Relaxed structures from a DFT study of an O vacancy in amorphous In-Ga-Zn oxide (In:Ga:Zn = 3:1:1)

They can include metastable forms and reference structures, such as a clean host or a free molecule. Learned potentials proposed many of the starting structures, and made any amorphous part.

A periodic cell (Ga14In42O97Zn14, charge +2), relaxed in r2SCAN:
167
Lattice="13.0672 0 0 0 13.0672 0 0 0 13.0672" pbc="T T T"
O 3.572 5.424 0.117
Ga 5.29 2.05 0.208
Ga 12.482 3.885 0.321
Ga -0.001 8.678 0.343
O 0.203 10.449 0.444
O 6.58 9.448 0.487
O 6.831 2.875 0.798
O 6.562 6.464 1.001
In 2.475 7.19 1.04
O 11.869 1.911 1.115
O 1.035 3.068 1.073
O 9.138 1.117 1.173
O 2.437 0.186 1.338
In 7.922 8.095 1.328
Zn 4.256 12.387 1.289
In 4.68 9.497 1.368
O 9.104 4.32 1.462
In 9.653 11.198 1.492
O 5.308 0.854 1.635
In 2.822 4.071 1.569
In 0.322 12.24 1.644
In 7.091 4.676 1.782
O 0.49 7.948 1.911
O 11.928 4.672 1.959
In 7.314 0.884 2.146
Ga 10.647 1.035 2.222
O 9.476 9.271 2.247
O 11.257 12.35 2.178
O 7.865 11.843 2.407
O 2.067 5.754 2.508
O 3.116 8.607 2.541
Ga 10.015 5.212 2.761
O 4.908 11.143 2.814
O 8.578 6.667 2.89
In 12.798 2.816 3.076
O 3.592 2.971 3.121
In 0.087 6.243 3.112
O 6.603 8.77 3.06
In 2.777 1.103 3.171
Zn 1.166 9.347 3.152
Ga 6.724 10.603 3.168
O 0.986 11.197 3.291
O 0.731 1.012 3.527
O 6.3 4.586 3.647
O 10.96 1.95 3.764
O 11.12 6.477 3.784
In 9.765 8.16 4.029
O 7.609 1.511 4.051
In 6.804 6.815 4.247
O 9.478 4.404 4.365
O 0.135 4.463 4.443
O 0.907 7.819 4.478
Zn 4.623 3.422 4.649
In 3.036 7.793 4.595
Zn 0.438 12.378 4.684
O 4.814 6.853 4.788
O 3.479 0.228 4.876
In 4.371 11.376 4.934
In 7.635 3.534 4.994
O 6.558 11.154 4.968
O 11.213 9.235 5.06
Zn 7.391 13.018 5.138
O 3.231 9.714 5.347
In 11.151 5.047 5.483
O 8.135 8.016 5.512
O 11.859 12.739 5.567
In 10.466 1.348 5.764
In 10.582 11.033 5.84
O 9.222 12.674 5.797
O 5.857 2.812 5.967
O 3.301 4.104 5.989
O 6.902 5.513 6.039
Zn 12.681 8.219 5.964
In 1.357 5.063 6.097
Zn 7.258 9.64 6.215
O 11.34 3.212 6.439
O 12.62 6.229 6.534
O 1.213 11.926 6.516
In 4.744 5.847 6.607
O 2.636 6.699 6.556
O 8.456 2.454 6.703
In 2.627 0.432 6.842
O 6.732 0.072 7.034
O 8.873 10.323 7.125
O 3.838 11.785 7.112
In 2.395 10.223 7.182
Ga 6.678 1.915 7.327
O 9.914 5.566 7.266
In 7.973 6.541 7.444
O 0.736 8.978 7.457
Zn 9.691 3.638 7.629
O 5.984 10.004 7.601
Zn 8.491 12.227 7.609
In 12.567 12.684 7.675
O 11.359 11.022 7.765
O 11.113 1.121 7.933
Zn 12.521 2.658 7.91
Ga 3.245 3.588 7.865
O 0.902 1.218 8.005
O 3.698 1.805 7.98
O 1.411 3.996 7.972
Zn 5.576 11.855 7.962
O 5.623 7.189 8.131
Zn 1.811 7.378 8.197
O 11.177 8.286 8.164
O 4.588 4.733 8.372
In 11.635 6.233 8.438
Ga 9.603 9.25 8.453
O 3.191 8.78 8.673
Ga 5.086 8.865 8.678
O 8.468 7.89 8.934
In 12.502 9.777 8.906
O 6.34 2.081 9.149
O 7.35 5.344 9.2
O 11.989 4.077 9.289
O 0.566 6.478 9.448
O 8.629 12.814 9.386
Zn 9.923 1.244 9.473
O 9.472 3.156 9.46
Ga 5.509 5.92 9.596
O 0.276 11.88 9.6
O 5.189 12.564 9.709
Zn 1.147 0.619 9.869
In 4.284 1.543 9.967
In 0.863 4.06 10.125
O 9.872 10.137 10.063
O 2.918 3.426 10.319
In 7.416 3.526 10.295
O 10.741 6.173 10.431
O 5.07 9.614 10.432
Ga 10.511 4.254 10.608
O 3.857 6.41 10.643
In 6.99 0.262 10.668
In 8.488 6.618 10.709
O 6.474 7.319 10.909
O 12.511 9.28 10.903
O 2.32 10.326 10.934
Ga 9.457 11.761 10.934
O 10.639 0.168 10.956
O 2.76 0.349 10.963
In 3.083 8.408 11.009
O 0.5 2.07 11.112
In 3.997 11.528 11.08
O 5.607 4.577 11.227
In 12.747 6.821 11.328
O 8.111 1.869 11.439
Ga 3.76 4.489 11.536
In 6.908 9.484 11.523
In 0.517 11.113 11.55
O 7.648 11.469 11.466
O 8.779 4.67 11.572
O 5.374 1.15 11.719
In 10.503 9.117 11.811
O 0.242 4.91 12.032
In 11.855 1.214 12.151
O 11.043 3.276 12.16
O 8.661 8.203 12.2
O 1.356 7.778 12.346
In 5.336 6.57 12.461
O 10.197 11.011 12.602
In 1.947 1.444 12.695
O 0.343 12.957 12.701
O 11.599 7.708 12.886
O 3.622 2.826 13.004
In 8.978 2.907 12.998
O 4.014 8.136 12.957
O 4.258 11.08 13.053

A periodic cell (Ga14In42O97Zn14, charge +2), relaxed in HSE06:
167
Lattice="13.0672 0 0 0 13.0672 0 0 0 13.0672" pbc="T T T"
O 3.582 2.704 0.049
O 4.244 11.098 0.007
O 3.58 5.396 0.058
Ga 5.281 2.034 0.227
Ga 12.472 3.856 0.333
Ga 0.003 8.638 0.308
O 0.196 10.407 0.399
O 6.556 9.399 0.484
O 6.809 2.892 0.802
O 6.582 6.444 1.002
In 2.473 7.171 1.022
O 11.878 1.886 1.1
O 1.011 3.055 1.101
O 9.132 1.148 1.186
In 7.914 8.084 1.346
In 4.659 9.501 1.346
O 2.378 0.163 1.424
Zn 4.205 12.379 1.35
In 2.819 4.044 1.522
O 9.093 4.333 1.457
In 9.656 11.161 1.507
O 5.36 0.792 1.602
In 0.296 12.148 1.593
In 7.088 4.665 1.797
O 0.481 7.933 1.889
O 11.919 4.649 1.969
In 7.33 0.853 2.15
O 11.252 12.341 2.139
Ga 10.655 1.029 2.203
O 9.486 9.241 2.24
O 2.038 5.723 2.429
O 7.877 11.814 2.409
O 3.112 8.591 2.522
Ga 10.007 5.208 2.768
O 4.901 11.107 2.823
O 8.576 6.665 2.91
In 12.796 2.835 3.106
O 3.617 2.993 3.106
In 0.09 6.235 3.098
O 6.637 8.764 3.074
Zn 1.165 9.337 3.127
In 2.758 1.16 3.209
Ga 6.717 10.593 3.176
O 0.914 11.189 3.281
O 0.78 1.153 3.736
O 6.33 4.602 3.664
O 10.976 1.919 3.754
O 11.123 6.47 3.78
O 7.598 1.501 4.041
In 9.765 8.15 4.031
In 6.811 6.819 4.27
O 9.489 4.392 4.369
O 0.145 4.495 4.451
O 0.931 7.809 4.452
Zn 4.635 3.463 4.644
In 3.051 7.821 4.598
Zn 0.446 12.423 4.673
O 4.816 6.871 4.798
O 3.488 0.227 4.872
In 4.379 11.391 4.939
In 7.644 3.517 4.986
O 6.548 11.159 4.966
O 11.191 9.233 5.067
Zn 7.409 13.021 5.156
O 3.238 9.736 5.342
In 11.162 5.04 5.478
O 8.145 8.019 5.518
O 11.858 12.71 5.576
In 10.499 1.323 5.755
O 9.239 12.671 5.809
Zn 12.694 8.214 5.931
In 10.588 11.022 5.873
O 5.868 2.813 5.957
O 3.308 4.137 5.989
In 1.358 5.081 6.11
O 6.891 5.537 6.055
Zn 7.262 9.647 6.235
O 11.35 3.195 6.415
O 12.614 6.233 6.529
O 2.629 6.717 6.55
O 1.229 11.952 6.507
In 4.739 5.886 6.623
O 8.456 2.462 6.694
In 2.638 0.447 6.835
O 6.742 0.083 7.048
O 8.88 10.327 7.143
O 3.836 11.8 7.107
In 2.39 10.25 7.163
Ga 6.687 1.928 7.323
O 9.937 5.548 7.258
In 8.012 6.52 7.432
O 0.732 9.009 7.427
Zn 9.715 3.614 7.623
O 5.988 10.026 7.623
Zn 8.496 12.236 7.622
In 12.587 12.68 7.673
Ga 3.252 3.607 7.846
O 11.372 11.033 7.784
O 11.128 1.11 7.926
Zn 12.533 2.649 7.888
O 0.913 1.21 8.011
O 3.676 1.821 8.004
O 1.421 4.007 7.974
Zn 5.565 11.88 7.974
O 5.604 7.22 8.14
Zn 1.811 7.417 8.191
O 11.16 8.289 8.179
O 4.569 4.769 8.377
In 11.637 6.244 8.431
Ga 9.589 9.244 8.469
O 3.18 8.836 8.664
Ga 5.071 8.894 8.685
O 8.475 7.862 8.921
In 12.5 9.757 8.886
O 6.338 2.108 9.138
O 7.37 5.349 9.185
O 12.002 4.056 9.29
O 0.527 6.543 9.423
O 8.621 12.818 9.407
Zn 9.941 1.226 9.475
O 9.482 3.145 9.457
Ga 5.552 5.953 9.581
O 0.312 11.872 9.581
O 5.188 12.577 9.734
Zn 1.17 0.598 9.875
In 4.285 1.561 9.98
In 0.839 3.972 10.144
O 9.824 10.13 10.079
In 7.423 3.533 10.28
O 2.895 3.445 10.354
O 10.742 6.146 10.411
O 5.074 9.614 10.452
Ga 10.511 4.238 10.606
O 3.83 6.468 10.591
In 6.991 0.28 10.681
In 8.494 6.617 10.706
O 6.476 7.315 10.914
O 12.493 9.322 10.883
Ga 9.436 11.756 10.95
O 10.632 0.153 10.978
O 2.779 0.356 10.985
In 3.094 8.434 11.024
O 2.343 10.337 10.973
O 0.5 2.028 11.136
In 4.009 11.542 11.102
O 5.588 4.643 11.175
In 12.748 6.772 11.311
O 8.106 1.892 11.438
Ga 3.723 4.67 11.386
In 6.915 9.485 11.536
In 0.517 11.097 11.517
O 7.624 11.476 11.47
O 8.773 4.672 11.555
O 5.398 1.214 11.697
In 10.5 9.118 11.802
O 0.225 4.873 12.019
In 11.854 1.194 12.157
O 11.032 3.26 12.163
O 8.661 8.201 12.189
O 1.358 7.75 12.324
In 5.366 6.565 12.475
O 10.158 10.985 12.615
In 1.941 1.404 12.734
O 0.345 12.923 12.693
O 11.605 7.693 12.828
In 8.958 2.92 12.999
O 4.015 8.107 12.958

A periodic cell (Ga14In42O97Zn14, charge +2), relaxed in r2SCAN:
167
Lattice="13.0672 0 0 0 13.0672 0 0 0 13.0672" pbc="T T T"
O 3.786 5.108 0.12
Ga 0.054 8.579 0.361
O 6.622 9.534 0.397
Ga 12.914 3.756 0.528
O 0.186 10.363 0.466
O 1.615 3.078 0.685
O 5.927 0.617 0.849
O 12.163 2.056 0.87
O 6.724 6.53 0.882
O 7.103 3.083 0.962
In 2.58 7.173 1.13
O 9.412 1.311 1.167
Zn 4.446 12.531 1.172
O 9.464 4.596 1.259
In 7.949 8.211 1.303
In 4.748 9.53 1.349
O 2.643 0.23 1.382
In 9.854 11.239 1.483
In 0.457 12.212 1.618
In 3.109 4.017 1.774
O 12.256 4.779 1.915
In 7.528 4.949 1.869
O 0.621 7.871 1.921
O 11.412 12.475 2.014
In 7.57 0.929 2.082
Ga 11.036 1.227 2.111
O 9.561 9.321 2.207
O 8.079 11.904 2.39
O 2.279 5.718 2.556
O 3.214 8.649 2.632
Ga 10.505 4.995 2.675
O 5.06 11.268 2.664
O 8.507 6.828 2.905
O 6.568 8.903 2.98
O 3.831 2.665 3.082
Zn 1.237 9.289 3.13
Ga 6.87 10.711 3.084
In 0.253 6.205 3.178
O 0.571 0.71 3.26
O 1.086 11.114 3.258
In 2.648 0.948 3.392
O 6.468 4.802 3.567
O 11.104 1.992 3.744
O 11.23 6.455 3.757
O 7.408 1.546 3.989
In 9.825 8.106 3.96
O 9.601 4.373 4.196
In 6.801 6.883 4.246
In 0.013 2.448 4.429
O 0.346 4.555 4.508
O 0.935 7.853 4.529
Zn 0.27 12.181 4.597
In 4.432 11.198 4.685
In 3.046 7.885 4.768
O 3.716 0.01 4.94
Zn 4.05 3.022 4.947
In 7.491 3.555 4.926
O 4.868 7.038 4.92
O 6.586 11.182 4.904
O 11.139 9.265 5.061
Zn 7.181 0.083 5.175
O 1.945 2.011 5.239
In 11.127 5.008 5.5
O 11.717 12.731 5.466
O 8.088 8.063 5.562
O 3.279 9.801 5.569
In 10.316 1.397 5.685
In 10.411 11.061 5.825
O 9.038 12.712 5.775
O 5.714 2.798 5.92
Zn 12.626 8.264 5.984
O 11.832 3.07 6.09
O 6.92 5.487 6.067
O 3.334 4.28 6.185
In 1.357 5.146 6.231
Zn 7.152 9.694 6.207
O 8.675 2.569 6.359
O 1.111 11.95 6.38
O 12.558 6.256 6.549
In 4.802 5.83 6.61
In 2.475 0.551 6.716
O 2.626 6.782 6.651
O 6.407 0.115 7.072
O 9.893 5.529 7.241
O 8.743 10.374 7.16
In 2.282 10.381 7.329
Ga 5.761 1.837 7.425
In 7.957 6.669 7.385
O 0.677 9.039 7.487
O 5.743 10.131 7.491
Zn 8.265 12.293 7.528
Zn 9.246 3.773 7.649
In 12.517 12.684 7.574
O 11.3 11.04 7.698
O 11.097 1.171 7.79
O 3.832 1.881 7.932
Zn 12.526 2.645 7.858
O 3.329 12.059 7.95
O 1.378 4.005 8.042
Zn 5.23 11.915 8.01
O 0.855 1.178 8.067
Ga 3.228 3.709 8.077
O 5.635 7.263 8.112
O 11.108 8.288 8.093
Zn 1.726 7.457 8.248
O 4.712 4.748 8.426
In 11.601 6.248 8.443
Ga 9.562 9.291 8.423
Ga 4.991 8.911 8.618
O 3.124 8.787 8.752
O 8.428 7.957 8.947
In 12.381 9.793 8.926
O 7.425 5.388 9.112
O 6.172 2.055 9.24
O 11.893 4.028 9.193
Zn 9.996 1.2 9.329
O 8.646 12.845 9.27
O 9.276 3.034 9.399
O 0.495 6.473 9.474
Ga 5.557 6.019 9.591
O 0.198 11.785 9.598
Zn 1.162 0.449 9.836
O 10.035 10.136 10.014
O 5.196 12.673 9.963
In 4.157 1.539 10.062
In 0.764 3.946 10.135
O 2.915 3.463 10.16
In 7.316 3.565 10.198
O 10.688 6.102 10.406
O 5.107 9.64 10.375
In 7.08 0.176 10.529
Ga 10.432 4.158 10.49
O 3.883 6.364 10.685
In 8.505 6.607 10.686
O 10.581 0.181 10.899
O 6.478 7.299 10.891
O 12.528 9.175 10.902
Ga 9.555 11.707 10.906
O 2.768 0.237 10.984
O 0.582 1.972 11.024
In 3.027 8.279 11.038
O 2.274 10.195 11.005
In 3.939 11.386 11.068
O 5.705 4.63 11.151
O 7.741 11.422 11.34
In 12.709 6.693 11.386
In 6.938 9.445 11.443
Ga 3.895 4.323 11.472
O 8.706 4.603 11.487
In 0.477 11.019 11.565
O 7.37 1.896 11.681
O 10.82 2.985 11.84
In 10.558 9.074 11.822
In 11.923 1.193 12.023
O 0.107 4.737 12.004
O 4.306 2.395 12.133
O 8.695 8.22 12.122
O 1.383 7.61 12.392
In 5.377 6.481 12.469
O 10.29 10.994 12.56
In 2.05 1.319 12.691
O 0.413 12.891 12.662
Ga 5.953 2.154 12.933
O 11.621 7.651 12.926
In 9.07 3.021 12.982
O 4.055 8.054 13.003
O 4.188 11.077 13.064

A periodic cell (Ga14In42O97Zn14, charge +2), relaxed in r2SCAN:
167
Lattice="13.0672 0 0 0 13.0672 0 0 0 13.0672" pbc="T T T"
O 4.554 11.174 0.027
O 3.641 5.393 0.093
Ga 5.504 2.057 0.193
Ga 0.026 8.626 0.312
Ga 12.618 3.715 0.416
O 0.271 10.386 0.441
O 1.284 3.043 0.758
O 7.009 2.959 0.788
O 6.678 6.567 0.768
O 12.006 1.931 0.952
In 2.502 7.106 1.02
O 9.37 1.222 1.226
In 8.043 8.123 1.204
O 2.468 0.202 1.404
O 5.633 0.746 1.438
O 9.279 4.446 1.363
In 4.471 9.595 1.383
Zn 4.248 12.526 1.351
In 9.738 11.27 1.531
In 2.917 3.985 1.627
In 7.293 4.848 1.651
In 0.384 12.197 1.654
O 0.507 7.818 1.849
O 12.034 4.762 1.853
O 6.489 9.288 2.014
In 7.535 1.025 2.134
Ga 10.957 1.127 2.231
O 9.522 9.305 2.196
O 11.336 12.376 2.154
O 7.956 11.981 2.367
O 2.159 5.686 2.505
O 3.08 8.548 2.558
Ga 10.339 4.965 2.722
O 4.768 11.243 2.817
O 8.418 6.849 2.881
Ga 6.625 10.876 2.932
O 3.661 2.787 3.098
In 0.151 6.117 3.092
Zn 1.112 9.219 3.104
O 0.423 0.67 3.3
O 0.931 11.036 3.298
In 2.46 1.117 3.356
O 6.481 4.663 3.491
O 11.121 6.422 3.768
O 10.928 1.917 3.864
In 9.785 8.107 3.963
O 7.68 1.504 4.094
O 9.509 4.369 4.317
In 6.861 6.611 4.3
O 0.912 7.734 4.447
In 12.874 2.401 4.507
O 0.149 4.525 4.535
In 3.047 7.827 4.652
Zn 0.256 12.167 4.663
O 3.679 0.3 4.811
O 4.922 7.016 4.842
O 6.546 11.109 4.802
Zn 4.219 2.921 4.9
In 7.561 3.506 4.893
In 4.334 11.43 4.955
O 11.135 9.206 5.09
Zn 7.318 12.974 5.088
O 1.683 2.068 5.292
O 3.232 9.753 5.392
O 8.045 8.03 5.479
In 11.095 5.026 5.557
O 11.741 12.714 5.617
O 9.108 12.632 5.825
In 10.217 1.364 5.856
O 5.81 2.769 5.907
Zn 12.67 8.171 5.869
In 10.502 11.012 5.894
O 3.365 4.186 6.115
O 6.948 5.434 6.1
Zn 7.174 9.679 6.117
O 11.629 3.054 6.206
In 1.371 5.026 6.179
O 2.652 6.719 6.54
O 1.092 11.992 6.474
In 4.762 5.799 6.56
O 12.579 6.228 6.566
In 2.423 0.649 6.671
O 8.402 2.539 6.694
O 6.652 0.058 6.982
O 8.768 10.309 7.112
O 3.679 11.959 7.127
In 2.31 10.372 7.167
Ga 6.61 1.9 7.283
O 9.84 5.642 7.256
O 0.703 9.023 7.312
In 7.873 6.762 7.427
O 5.833 10.065 7.436
Zn 8.367 12.21 7.62
In 12.469 12.665 7.721
Zn 8.945 4.025 7.804
O 10.946 1.084 7.917
O 11.227 10.959 7.888
Zn 5.423 11.908 7.916
O 3.623 1.838 7.979
Zn 12.287 2.595 7.993
Ga 3.291 3.653 8.016
O 0.734 1.246 8.116
O 5.669 7.226 8.059
Zn 1.776 7.447 8.113
O 1.527 4.204 8.155
O 11.102 8.285 8.235
O 4.717 4.743 8.387
In 11.626 6.252 8.45
Ga 9.636 9.357 8.441
Ga 4.991 8.89 8.542
O 3.122 8.874 8.646
In 12.57 9.686 8.87
O 8.357 8.073 9.013
O 6.365 2.082 9.094
O 7.496 5.285 9.096
O 12.013 4.098 9.261
O 9.435 3.168 9.429
O 0.426 6.87 9.415
O 8.575 12.768 9.395
Zn 9.808 1.255 9.499
O 0.436 11.739 9.48
Ga 5.551 5.948 9.566
O 5.221 12.541 9.725
Zn 1.256 0.501 9.832
In 4.282 1.47 9.904
In 0.882 3.839 10.176
O 9.527 10.086 10.161
O 5.251 9.619 10.281
O 3.009 3.354 10.358
In 7.363 3.45 10.386
O 10.688 6.12 10.421
Ga 10.533 4.19 10.565
O 3.946 6.549 10.566
In 6.994 0.226 10.703
In 8.537 6.515 10.712
O 10.711 0.089 10.833
O 6.562 7.236 10.812
In 7.305 9.411 10.76
O 12.425 9.442 10.902
O 2.839 0.271 11.01
In 3 8.349 10.96
Ga 9.431 11.801 10.99
O 0.541 1.928 11.052
O 2.418 10.295 11.095
In 4.136 11.423 11.114
O 5.646 4.6 11.191
O 8.249 1.778 11.425
In 12.735 6.688 11.35
In 0.561 11.106 11.532
O 7.609 11.419 11.513
O 5.519 1.411 11.577
O 8.744 4.61 11.59
Ga 3.893 4.202 11.706
In 10.523 9.174 11.841
O 0.225 4.798 11.97
In 11.884 1.142 12.081
O 11.072 3.202 12.05
O 8.608 8.291 12.189
O 1.355 7.698 12.31
In 5.292 6.616 12.35
O 10.204 11.062 12.615
In 2 1.379 12.706
O 0.384 12.888 12.677
O 11.595 7.705 12.823
In 9.126 2.896 12.983
O 4.023 8.19 12.957
O 3.825 2.793 13.055

A periodic cell (Ga14In42O97Zn14, charge +2), relaxed in HSE06:
167
Lattice="13.0672 0 0 0 13.0672 0 0 0 13.0672" pbc="T T T"
O 3.833 2.798 0.003
O 4.518 11.169 0.027
O 3.624 5.398 0.088
Ga 5.518 2.068 0.174
Ga 0.037 8.631 0.294
Ga 12.61 3.722 0.405
O 0.259 10.392 0.426
O 1.282 3.055 0.722
O 6.998 2.982 0.79
O 6.659 6.558 0.791
O 12.012 1.94 0.945
In 2.5 7.108 1.012
O 9.361 1.293 1.234
In 8.034 8.104 1.238
O 9.259 4.491 1.344
Zn 4.254 12.534 1.35
O 2.473 0.223 1.405
O 5.658 0.74 1.395
In 4.471 9.599 1.385
In 2.901 3.985 1.61
In 9.748 11.231 1.551
In 0.376 12.204 1.646
In 7.277 4.849 1.668
O 0.509 7.816 1.829
O 12.029 4.763 1.851
O 6.489 9.309 1.978
In 7.54 1.004 2.114
O 11.322 12.391 2.104
Ga 10.95 1.139 2.212
O 9.502 9.295 2.241
O 7.968 11.97 2.354
O 2.132 5.68 2.47
O 3.086 8.543 2.554
Ga 10.329 4.981 2.703
O 4.78 11.242 2.811
O 8.396 6.848 2.91
Ga 6.634 10.873 2.926
O 3.627 2.811 3.102
In 0.148 6.122 3.075
Zn 1.122 9.215 3.084
O 0.431 0.674 3.292
O 0.891 11.029 3.271
In 2.458 1.129 3.356
O 6.506 4.644 3.513
O 11.118 6.429 3.752
O 10.953 1.878 3.871
In 9.762 8.098 3.994
O 7.668 1.472 4.067
O 9.533 4.361 4.303
In 6.859 6.586 4.339
O 0.927 7.727 4.432
In 12.876 2.405 4.506
O 0.15 4.531 4.543
In 3.055 7.833 4.646
Zn 0.276 12.171 4.655
O 3.647 0.265 4.787
O 4.909 6.993 4.841
O 6.545 11.087 4.795
Zn 4.261 2.99 4.876
In 7.59 3.464 4.872
In 4.343 11.422 4.937
O 11.125 9.19 5.105
Zn 7.345 12.95 5.096
O 1.661 2.045 5.292
O 3.24 9.753 5.377
In 11.132 5.036 5.516
O 8.048 7.998 5.487
O 11.749 12.675 5.621
In 10.262 1.285 5.834
O 9.129 12.581 5.831
O 5.843 2.74 5.886
Zn 12.693 8.176 5.864
In 10.518 10.973 5.94
O 3.361 4.207 6.103
O 6.914 5.409 6.113
Zn 7.183 9.646 6.144
O 11.598 3.059 6.207
In 1.368 5.052 6.186
O 2.634 6.735 6.542
O 1.114 11.99 6.47
O 8.446 2.466 6.636
In 4.737 5.837 6.59
O 12.575 6.234 6.564
In 2.441 0.639 6.652
O 6.68 0.046 6.991
O 8.786 10.276 7.145
In 2.329 10.37 7.148
O 3.696 11.95 7.095
O 9.879 5.57 7.246
Ga 6.637 1.887 7.271
O 0.704 9.052 7.325
In 7.887 6.615 7.463
O 5.858 10.066 7.47
Zn 8.379 12.176 7.637
Zn 9.308 3.805 7.679
In 12.499 12.669 7.709
O 10.972 1.09 7.91
O 11.246 11.004 7.907
Zn 5.422 11.911 7.921
O 3.61 1.84 7.98
Zn 12.345 2.596 7.969
Ga 3.272 3.65 7.984
O 0.755 1.231 8.101
O 1.502 4.172 8.134
O 5.644 7.234 8.08
Zn 1.784 7.485 8.134
O 11.111 8.304 8.252
O 4.651 4.772 8.396
In 11.63 6.268 8.45
Ga 9.583 9.277 8.475
O 3.132 8.911 8.642
Ga 5.005 8.904 8.573
In 12.555 9.719 8.864
O 8.403 7.931 8.975
O 6.373 2.097 9.072
O 7.382 5.329 9.185
O 12.013 4.092 9.256
O 9.448 3.155 9.43
O 0.424 6.852 9.411
O 8.573 12.765 9.411
Zn 9.838 1.226 9.504
O 0.43 11.76 9.498
Ga 5.521 5.963 9.575
O 5.208 12.565 9.729
Zn 1.246 0.508 9.84
In 4.272 1.489 9.897
In 0.874 3.84 10.178
O 9.421 10.046 10.182
In 7.372 3.49 10.332
O 5.237 9.658 10.308
O 2.986 3.367 10.38
O 10.692 6.127 10.408
Ga 10.534 4.207 10.569
O 3.967 6.614 10.573
In 6.986 0.271 10.682
In 8.512 6.538 10.72
O 10.668 0.091 10.898
O 6.576 7.336 10.884
In 7.253 9.453 10.912
O 12.391 9.489 10.885
O 2.839 0.301 11.015
O 0.522 1.932 11.048
In 3.037 8.398 10.993
Ga 9.393 11.791 11.012
O 2.418 10.322 11.098
In 4.123 11.464 11.122
O 5.626 4.627 11.21
In 12.745 6.689 11.338
O 8.2 1.835 11.42
In 0.556 11.112 11.531
O 7.573 11.473 11.541
O 5.498 1.427 11.559
O 8.759 4.632 11.556
Ga 3.891 4.19 11.724
In 10.514 9.17 11.834
O 0.203 4.802 11.953
In 11.883 1.152 12.086
O 11.055 3.204 12.053
O 1.364 7.713 12.296
O 8.619 8.304 12.252
In 5.292 6.612 12.36
O 10.15 11.028 12.627
In 1.992 1.381 12.708
O 0.383 12.893 12.677
O 11.615 7.718 12.788
In 9.098 2.935 12.967
O 4.026 8.186 12.979
